Relaxed crystal structures

ScOF (P21/c), relaxed in HSE06:
{"group": "P2_1/c", "cell": {"a": 5.181, "b": 5.143, "c": 5.238, "beta": 99.92}, "sites": [["Sc", "4e", 0.3089, 0.0262, 0.2121], ["O", "4e", 0.4581, 0.7536, 0.488], ["F", "4e", 0.0559, 0.3255, 0.3419]]}

ScOF (Pbcm), relaxed in HSE06:
{"group": "Pbcm", "cell": {"a": 4.982, "b": 5.217, "c": 5.303}, "sites": [["Sc", "4d", 0.1869, 0.0194, 0.25], ["O", "4c", 0.9663, 0.25, 0], ["F", "4d", 0.4394, 0.3532, 0.25]]}

YOF (Pca21), relaxed in HSE06:
{"group": "Pca2_1", "cell": {"a": 5.522, "b": 5.474, "c": 5.465}, "sites": [["Y", "4a", 0.0199, 0.3, 0.25], ["F", "4a", 0.3535, 0.0532, 0.0952], ["O", "4a", 0.2441, 0.5275, -0.0018]]}

ScAlO3 (R3c), relaxed in HSE06:
{"group": "R3c", "cell": {"a": 5.059, "c": 13.199}, "sites": [["Sc", "6a", 0, 0, 0.29], ["Al", "6a", 0, 0, 0.0053], ["O", "18b", 0.061, 0.3475, 0.0754]]}

Sc2(BO3)F3 (R32), relaxed in HSE06:
{"group": "R32", "cell": {"a": 4.844, "c": 15.079}, "sites": [["Sc", "6c", 0, 0, 0.2537], ["B", "3a", 0, 0, 0], ["O", "9d", 0.2844, 0, 0], ["F", "9e", 0.6393, 0, 0.5]]}

Sc2(BO3)F3 (P321), relaxed in HSE06:
{"group": "P321", "cell": {"a": 4.878, "c": 4.941}, "sites": [["Sc", "2d", "1/3", "2/3", 0.2383], ["B", "1a", 0, 0, 0], ["O", "3e", 0.2825, 0, 0], ["F", "3f", 0.6388, 0, 0.5]]}

Be3ScO3F3 (R3), relaxed in HSE06:
{"group": "R3", "cell": {"a": 4.668, "c": 14.811}, "sites": [["Sc", "3a", 0, 0, 0], ["O", "9b", 0.3222, -0.0001, 0.8957], ["F", "9b", 0.6687, -0.0078, 0.0866], ["Be", "9b", 0.6564, 0.0016, 0.8596]]}
